Relaxed structures: TiSi2

Biaxial strain was applied to TiSi2 in the (10-10) plane. Positive strain is tensile. The atoms and the rest of the lattice relaxed, so that the only stress is the imposed one.

TiSi2 (P6222), relaxed in LDA (our DFT code):
{"group": "P6_222", "cell": {"a": 4.652, "c": 6.495}, "sites": [["Si", "6i", 0.1629, 0.3258, 0], ["Ti", "3c", 0, 0.5, "2/3"]]}

TiSi2 (P6222), relaxed in r2SCAN+D3(BJ) (our DFT code):
{"group": "P6_222", "cell": {"a": 4.672, "c": 6.524}, "sites": [["Si", "6i", 0.1617, 0.3235, 0], ["Ti", "3c", 0, 0.5, "2/3"]]}

TiSi2 (P6222), -2% biaxial strain in the (10-10) plane, relaxed in r2SCAN (our DFT code):
{"group": "C222", "cell": {"a": 4.611, "b": 8.2, "c": 6.431}, "sites": [["Si", "4g", 0, 0.1618, 0], ["Si", "8l", 0.2429, 0.0802, 0.6664], ["Ti", "2b", 0, 0.5, 0], ["Ti", "4k", 0.25, 0.25, 0.3343]]}

TiSi2 (P6222), -2% biaxial strain in the (10-10) plane, relaxed in PBEsol (VASP):
{"group": "C222", "cell": {"a": 4.591, "b": 8.168, "c": 6.414}, "sites": [["Si", "4g", 0, 0.163, 0], ["Si", "8l", 0.2444, 0.0809, 0.6663], ["Ti", "2b", 0, 0.5, 0], ["Ti", "4k", 0.25, 0.25, 0.3343]]}

TiSi2 (P6222), -2% biaxial strain in the (10-10) plane, relaxed in LDA (our DFT code):
{"group": "C222", "cell": {"a": 4.559, "b": 8.111, "c": 6.366}, "sites": [["Si", "4g", 0, 0.1633, 0], ["Si", "8l", 0.2448, 0.0811, 0.6664], ["Ti", "2b", 0, 0.5, 0], ["Ti", "4k", 0.25, 0.25, 0.3344]]}

TiSi2 (P6222), -2% biaxial strain in the (10-10) plane, relaxed in r2SCAN+D3(BJ) (our DFT code):
{"group": "C222", "cell": {"a": 4.579, "b": 8.14, "c": 6.394}, "sites": [["Si", "4g", 0, 0.162, 0], ["Si", "8l", 0.2432, 0.0803, 0.6664], ["Ti", "2b", 0, 0.5, 0], ["Ti", "4k", 0.25, 0.25, 0.3343]]}

TiSi2 (P6222), -2% biaxial strain in the (10-10) plane, relaxed in HSE06 (our DFT code):
{"group": "C222", "cell": {"a": 4.604, "b": 8.19, "c": 6.408}, "sites": [["Si", "4g", 0, 0.1619, 0], ["Si", "8l", 0.2432, 0.0805, 0.6664], ["Ti", "2b", 0, 0.5, 0], ["Ti", "4k", 0.25, 0.25, 0.3342]]}

TiSi2 (P6222), -2% biaxial strain in the (10-10) plane, relaxed in HISS (our DFT code):
{"group": "C222", "cell": {"a": 4.582, "b": 8.149, "c": 6.372}, "sites": [["Si", "4g", 0, 0.1614, 0], ["Si", "8l", 0.2427, 0.0803, 0.6664], ["Ti", "2b", 0, 0.5, 0], ["Ti", "4k", 0.25, 0.25, 0.3342]]}

TiSi2 (P6222), -1% biaxial strain in the (10-10) plane, relaxed in r2SCAN (our DFT code):
{"group": "C222", "cell": {"a": 4.658, "b": 8.174, "c": 6.496}, "sites": [["Si", "4g", 0, 0.1617, 0], ["Si", "8l", 0.2426, 0.0805, 0.6665], ["Ti", "2b", 0, 0.5, 0], ["Ti", "4k", 0.25, 0.25, 0.3338]]}

TiSi2 (P6222), -1% biaxial strain in the (10-10) plane, relaxed in PBEsol (VASP):
{"group": "C222", "cell": {"a": 4.638, "b": 8.139, "c": 6.479}, "sites": [["Si", "4g", 0, 0.1628, 0], ["Si", "8l", 0.2442, 0.0811, 0.6665], ["Ti", "2b", 0, 0.5, 0], ["Ti", "4k", 0.25, 0.25, 0.3338]]}

TiSi2 (P6222), -1% biaxial strain in the (10-10) plane, relaxed in LDA (our DFT code):
{"group": "C222", "cell": {"a": 4.605, "b": 8.082, "c": 6.431}, "sites": [["Si", "4g", 0, 0.1631, 0], ["Si", "8l", 0.2446, 0.0813, 0.6665], ["Ti", "2b", 0, 0.5, 0], ["Ti", "4k", 0.25, 0.25, 0.3339]]}

TiSi2 (P6222), -1% biaxial strain in the (10-10) plane, relaxed in r2SCAN+D3(BJ) (our DFT code):
{"group": "C222", "cell": {"a": 4.626, "b": 8.115, "c": 6.459}, "sites": [["Si", "4g", 0, 0.1619, 0], ["Si", "8l", 0.2429, 0.0806, 0.6665], ["Ti", "2b", 0, 0.5, 0], ["Ti", "4k", 0.25, 0.25, 0.3338]]}

TiSi2 (P6222), -1% biaxial strain in the (10-10) plane, relaxed in HSE06 (our DFT code):
{"group": "C222", "cell": {"a": 4.651, "b": 8.162, "c": 6.473}, "sites": [["Si", "4g", 0, 0.1618, 0], ["Si", "8l", 0.2429, 0.0807, 0.6666], ["Ti", "2b", 0, 0.5, 0], ["Ti", "4k", 0.25, 0.25, 0.3338]]}

TiSi2 (P6222), -1% biaxial strain in the (10-10) plane, relaxed in HISS (our DFT code):
{"group": "C222", "cell": {"a": 4.629, "b": 8.123, "c": 6.437}, "sites": [["Si", "4g", 0, 0.1613, 0], ["Si", "8l", 0.2423, 0.0804, 0.6666], ["Ti", "2b", 0, 0.5, 0], ["Ti", "4k", 0.25, 0.25, 0.3338]]}

TiSi2 (P6222), +1% biaxial strain in the (10-10) plane, relaxed in r2SCAN (our DFT code):
{"group": "C222", "cell": {"a": 4.752, "b": 8.128, "c": 6.628}, "sites": [["Si", "4h", 0, 0.1615, 0.5], ["Si", "8l", 0.2419, 0.081, 0.1668], ["Ti", "2c", 0, 0.5, 0.5], ["Ti", "4k", 0.25, 0.25, 0.8328]]}

TiSi2 (P6222), +1% biaxial strain in the (10-10) plane, relaxed in PBEsol (VASP):
{"group": "C222", "cell": {"a": 4.731, "b": 8.091, "c": 6.61}, "sites": [["Si", "4h", 0, 0.1625, 0.5], ["Si", "8l", 0.2437, 0.0815, 0.1668], ["Ti", "2c", 0, 0.5, 0.5], ["Ti", "4k", 0.25, 0.25, 0.8328]]}

TiSi2 (P6222), +1% biaxial strain in the (10-10) plane, relaxed in LDA (our DFT code):
{"group": "C222", "cell": {"a": 4.698, "b": 8.035, "c": 6.561}, "sites": [["Si", "4h", 0, 0.1628, 0.5], ["Si", "8l", 0.2441, 0.0817, 0.1668], ["Ti", "2c", 0, 0.5, 0.5], ["Ti", "4k", 0.25, 0.25, 0.8328]]}

TiSi2 (P6222), +1% biaxial strain in the (10-10) plane, relaxed in r2SCAN+D3(BJ) (our DFT code):
{"group": "C222", "cell": {"a": 4.719, "b": 8.074, "c": 6.589}, "sites": [["Si", "4h", 0, 0.1616, 0.5], ["Si", "8l", 0.2422, 0.0811, 0.1668], ["Ti", "2c", 0, 0.5, 0.5], ["Ti", "4k", 0.25, 0.25, 0.8328]]}

TiSi2 (P6222), +1% biaxial strain in the (10-10) plane, relaxed in HSE06 (our DFT code):
{"group": "C222", "cell": {"a": 4.745, "b": 8.113, "c": 6.604}, "sites": [["Si", "4g", 0, 0.1618, 0], ["Si", "8l", 0.2423, 0.0811, 0.6668], ["Ti", "2b", 0, 0.5, 0], ["Ti", "4k", 0.25, 0.25, 0.3329]]}

TiSi2 (P6222), +1% biaxial strain in the (10-10) plane, relaxed in HISS (our DFT code):
{"group": "C222", "cell": {"a": 4.722, "b": 8.075, "c": 6.568}, "sites": [["Si", "4h", 0, 0.1613, 0.5], ["Si", "8l", 0.2415, 0.0808, 0.1667], ["Ti", "2c", 0, 0.5, 0.5], ["Ti", "4k", 0.25, 0.25, 0.8328]]}

TiSi2 (P6222), +2% biaxial strain in the (10-10) plane, relaxed in r2SCAN (our DFT code):
{"group": "C222", "cell": {"a": 4.799, "b": 8.11, "c": 6.693}, "sites": [["Si", "4g", 0, 0.1614, 0], ["Si", "8l", 0.2414, 0.0813, 0.6668], ["Ti", "2b", 0, 0.5, 0], ["Ti", "4k", 0.25, 0.25, 0.3323]]}

TiSi2 (P6222), +2% biaxial strain in the (10-10) plane, relaxed in PBEsol (VASP):
{"group": "C222", "cell": {"a": 4.778, "b": 8.071, "c": 6.675}, "sites": [["Si", "4h", 0, 0.1625, 0.5], ["Si", "8l", 0.2434, 0.0818, 0.1669], ["Ti", "2c", 0, 0.5, 0.5], ["Ti", "4k", 0.25, 0.25, 0.8323]]}

TiSi2 (P6222), +2% biaxial strain in the (10-10) plane, relaxed in LDA (our DFT code):
{"group": "C222", "cell": {"a": 4.745, "b": 8.015, "c": 6.626}, "sites": [["Si", "4g", 0, 0.1627, 0], ["Si", "8l", 0.2439, 0.0819, 0.6668], ["Ti", "2b", 0, 0.5, 0], ["Ti", "4k", 0.25, 0.25, 0.3323]]}

TiSi2 (P6222), +2% biaxial strain in the (10-10) plane, relaxed in r2SCAN+D3(BJ) (our DFT code):
{"group": "C222", "cell": {"a": 4.766, "b": 8.056, "c": 6.655}, "sites": [["Si", "4h", 0, 0.1615, 0.5], ["Si", "8l", 0.2418, 0.0814, 0.1668], ["Ti", "2c", 0, 0.5, 0.5], ["Ti", "4k", 0.25, 0.25, 0.8323]]}

TiSi2 (P6222), +2% biaxial strain in the (10-10) plane, relaxed in HSE06 (our DFT code):
{"group": "C222", "cell": {"a": 4.792, "b": 8.093, "c": 6.669}, "sites": [["Si", "4h", 0, 0.1618, 0.5], ["Si", "8l", 0.2418, 0.0813, 0.1668], ["Ti", "2c", 0, 0.5, 0.5], ["Ti", "4k", 0.25, 0.25, 0.8323]]}

TiSi2 (P6222), +2% biaxial strain in the (10-10) plane, relaxed in HISS (our DFT code):
{"group": "C222", "cell": {"a": 4.769, "b": 8.055, "c": 6.633}, "sites": [["Si", "4h", 0, 0.1614, 0.5], ["Si", "8l", 0.241, 0.081, 0.1668], ["Ti", "2c", 0, 0.5, 0.5], ["Ti", "4k", 0.25, 0.25, 0.8323]]}

TiSi2 (P6222), +2% biaxial strain in the (10-10) plane, other dimensions held, relaxed in r2SCAN (our DFT code):
{"group": "C222", "cell": {"a": 4.799, "b": 8.149, "c": 6.693}, "sites": [["Si", "4g", 0, 0.1613, 0], ["Si", "8l", 0.2414, 0.0811, 0.6668], ["Ti", "2b", 0, 0.5, 0], ["Ti", "4k", 0.25, 0.25, 0.3325]]}

TiSi2 (P6222), +2% biaxial strain in the (10-10) plane, other dimensions held, relaxed in PBEsol (VASP):
{"group": "C222", "cell": {"a": 4.778, "b": 8.114, "c": 6.675}, "sites": [["Si", "4h", 0, 0.1624, 0.5], ["Si", "8l", 0.2434, 0.0816, 0.1668], ["Ti", "2c", 0, 0.5, 0.5], ["Ti", "4k", 0.25, 0.25, 0.8325]]}

TiSi2 (P6222), +2% biaxial strain in the (10-10) plane, other dimensions held, relaxed in LDA (our DFT code):
{"group": "C222", "cell": {"a": 4.745, "b": 8.057, "c": 6.626}, "sites": [["Si", "4g", 0, 0.1627, 0], ["Si", "8l", 0.2439, 0.0818, 0.6668], ["Ti", "2b", 0, 0.5, 0], ["Ti", "4k", 0.25, 0.25, 0.3325]]}

TiSi2 (P6222), +2% biaxial strain in the (10-10) plane, other dimensions held, relaxed in r2SCAN+D3(BJ) (our DFT code):
{"group": "C222", "cell": {"a": 4.766, "b": 8.093, "c": 6.655}, "sites": [["Si", "4h", 0, 0.1615, 0.5], ["Si", "8l", 0.2418, 0.0812, 0.1668], ["Ti", "2c", 0, 0.5, 0.5], ["Ti", "4k", 0.25, 0.25, 0.8325]]}

TiSi2 (P6222), +2% biaxial strain in the (10-10) plane, other dimensions held, relaxed in HSE06 (our DFT code):
{"group": "C222", "cell": {"a": 4.792, "b": 8.137, "c": 6.669}, "sites": [["Si", "4h", 0, 0.1617, 0.5], ["Si", "8l", 0.2418, 0.0811, 0.1668], ["Ti", "2c", 0, 0.5, 0.5], ["Ti", "4k", 0.25, 0.25, 0.8325]]}

TiSi2 (P6222), +2% biaxial strain in the (10-10) plane, other dimensions held, relaxed in HISS (our DFT code):
{"group": "C222", "cell": {"a": 4.769, "b": 8.098, "c": 6.633}, "sites": [["Si", "4h", 0, 0.1613, 0.5], ["Si", "8l", 0.241, 0.0809, 0.1668], ["Ti", "2c", 0, 0.5, 0.5], ["Ti", "4k", 0.25, 0.25, 0.8325]]}
